Relaxed structures from a DFT study of gaseous CFBrI; name: bromofluoroiodomethyl radical

They can include metastable forms and fragments. An ion may have rearranged or come apart. Learned potentials proposed many of the starting structures.

The neutral form of CFBrI (1 Br, 1 C, 1 F and 1 I atoms, doublet), relaxed in ωB97X-D3(BJ):
4
pbc="F F F"
C -0.174 -0.067 -0.255
F 0.667 -0.788 -0.987
Br 0.174 1.769 -0.325
I -0.667 -0.914 1.567

The cation of CFBrI (1 Br, 1 C, 1 F and 1 I atoms, charge +1, singlet), relaxed in ωB97X-D3(BJ):
4
pbc="F F F"
C 0.079 -0.036 -0.092
F 0.821 -0.742 -0.85
Br -0.015 1.718 -0.458
I -0.885 -0.94 1.401

The anion of CFBrI (1 Br, 1 C, 1 F and 1 I atoms, charge -1, singlet), relaxed in ωB97X-D3(BJ):
4
pbc="F F F"
C -0.341 -0.127 -0.571
F 0.907 -0.44 -0.995
Br -0.098 1.858 0.079
I -0.467 -1.291 1.487
